Relaxed structures: P63/mmc Ti(0001) on 4H SiC(10-10)

4 cells of Ti(0001) on 1 of SiC(10-10), with [11-20] along [1-210]; the film is strained by +4.9% and −0.9% in the plane and −1.6% along its normal. The learned potential PET-MAD placed the film on the substrate, for up to three pairs of terminations. DFT then relaxed up to 6 Å on each side of the interface, with the rest of the substrate held and the rest of the film rigid, and the same atoms of each slab alone.

The interface (28 C, 28 Si and 20 Ti atoms), relaxed in r2SCAN+rVV10:
76
Lattice="3.074 0 0 0 10.0628 0 0 0 40.96" pbc="T T F"
C 1.536 0.694 6.511
Si 1.536 2.399 6.573
C 3.072 3.258 7.13
Si 3.072 9.985 7.121
Si 3.072 5.066 7.427
C 3.071 8.194 7.358
Si 1.535 7.62 8.092
C 1.536 5.689 8.164
C 3.073 0.627 9.038
Si 0 2.467 9.073
Si 1.536 0.002 9.909
C 1.536 3.169 9.897
C 1.536 8.179 9.946
Si 1.537 5.047 9.969
C 3.073 5.664 10.814
Si 0 7.579 10.807
C 1.537 0.625 11.703
Si 1.537 2.516 11.703
Si 0 0.001 12.59
C 0 3.147 12.59
Si 0 5.033 12.59
C 0 8.178 12.59
C 1.537 5.656 13.478
Si 1.537 7.548 13.478
C 0 0.625 14.365
Si 0 2.516 14.365
Si 1.537 0.001 15.252
C 1.537 3.147 15.252
Si 1.537 5.033 15.252
C 1.537 8.178 15.252
C 0 5.656 16.14
Si 0 7.548 16.14
C 1.537 0.625 17.027
Si 1.537 2.516 17.027
Si 0 0.001 17.914
C 0 3.147 17.914
Si 0 5.033 17.914
C 0 8.178 17.914
C 1.537 5.656 18.802
Si 1.537 7.548 18.802
C 0.012 0.629 19.689
Si 3.059 2.519 19.715
Si 1.555 0.015 20.577
C 1.512 3.146 20.626
Si 1.514 5.024 20.572
C 1.563 8.187 20.56
C 3.046 5.657 21.449
Si 0.03 7.55 21.422
C 1.575 0.649 22.347
Si 1.482 2.517 22.443
Si 2.965 5.008 23.214
C 0.086 8.204 23.159
Si 0.057 0.023 23.254
C 2.986 3.14 23.377
Si 1.624 7.518 23.992
C 1.419 5.644 24.098
Ti 1.175 3.66 25.262
Ti 2.207 1.179 25.483
Ti 0.229 8.821 25.568
Ti 2.721 6.102 25.801
Ti 0.656 1.991 27.672
Ti 2.267 4.379 27.763
Ti 0.969 7.051 27.889
Ti 2.216 9.568 27.861
Ti 2.328 1.23 30.059
Ti 0.791 3.746 30.059
Ti 2.328 6.261 30.059
Ti 0.791 8.777 30.059
Ti 0.782 1.96 32.38
Ti 2.319 4.475 32.38
Ti 0.782 6.991 32.38
Ti 2.319 9.507 32.38
Ti 2.319 1.2 34.517
Ti 0.782 3.716 34.517
Ti 2.319 6.231 34.517
Ti 0.782 8.747 34.517

The slab of 4H SiC(10-10) alone (28 C and 28 Si atoms), relaxed in r2SCAN+rVV10:
56
Lattice="3.074 0 0 0 10.0628 0 0 0 30.72" pbc="T T F"
C 1.536 0.694 6.613
Si 1.536 2.399 6.675
C 3.072 3.258 7.232
Si 3.072 9.985 7.222
Si 3.072 5.066 7.528
C 3.071 8.194 7.459
Si 1.535 7.62 8.194
C 1.536 5.689 8.266
C 3.073 0.627 9.139
Si 0 2.467 9.175
Si 1.536 0.002 10.01
C 1.536 3.169 9.998
C 1.536 8.179 10.047
Si 1.537 5.047 10.07
C 3.073 5.664 10.915
Si 0 7.579 10.909
C 1.537 0.625 11.804
Si 1.537 2.516 11.804
Si 0 0.001 12.692
C 0 3.147 12.692
Si 0 5.033 12.692
C 0 8.178 12.692
C 1.537 5.656 13.579
Si 1.537 7.548 13.579
C 0 0.625 14.466
Si 0 2.516 14.466
Si 1.537 0.001 15.354
C 1.537 3.147 15.354
Si 1.537 5.033 15.354
C 1.537 8.178 15.354
C 0 5.656 16.241
Si 0 7.548 16.241
C 1.537 0.625 17.129
Si 1.537 2.516 17.129
Si 0 0.001 18.016
C 0 3.147 18.016
Si 0 5.033 18.016
C 0 8.178 18.016
C 1.537 5.656 18.903
Si 1.537 7.548 18.903
C 0 0.631 19.787
Si 0 2.541 19.8
Si 1.537 0.006 20.645
C 1.537 3.148 20.668
Si 1.537 5.031 20.698
C 1.537 8.188 20.71
C 0 5.648 21.589
Si 0 7.514 21.573
C 1.537 0.674 22.426
Si 1.537 2.575 22.506
Si 0 0.098 23.206
C 0 3.123 23.295
Si 0 4.963 23.472
C 0 8.318 23.479
C 1.537 5.738 24.105
Si 1.537 7.455 24.051

The strained slab of P63/mmc Ti(0001) alone (20 Ti atoms), relaxed in r2SCAN+rVV10:
20
Lattice="3.074 0 0 0 10.0628 0 0 0 22.4" pbc="T T F"
Ti 2.293 1.188 6.769
Ti 0.756 3.709 6.77
Ti 2.294 6.219 6.769
Ti 0.757 8.74 6.77
Ti 0.756 1.915 8.888
Ti 2.293 4.431 8.891
Ti 0.757 6.947 8.888
Ti 2.293 9.462 8.891
Ti 2.296 1.204 11.202
Ti 0.759 3.72 11.202
Ti 2.296 6.236 11.202
Ti 0.759 8.752 11.202
Ti 0.75 1.934 13.522
Ti 2.287 4.45 13.522
Ti 0.75 6.966 13.522
Ti 2.287 9.481 13.522
Ti 2.287 1.175 15.659
Ti 0.75 3.69 15.659
Ti 2.287 6.206 15.659
Ti 0.75 8.722 15.659
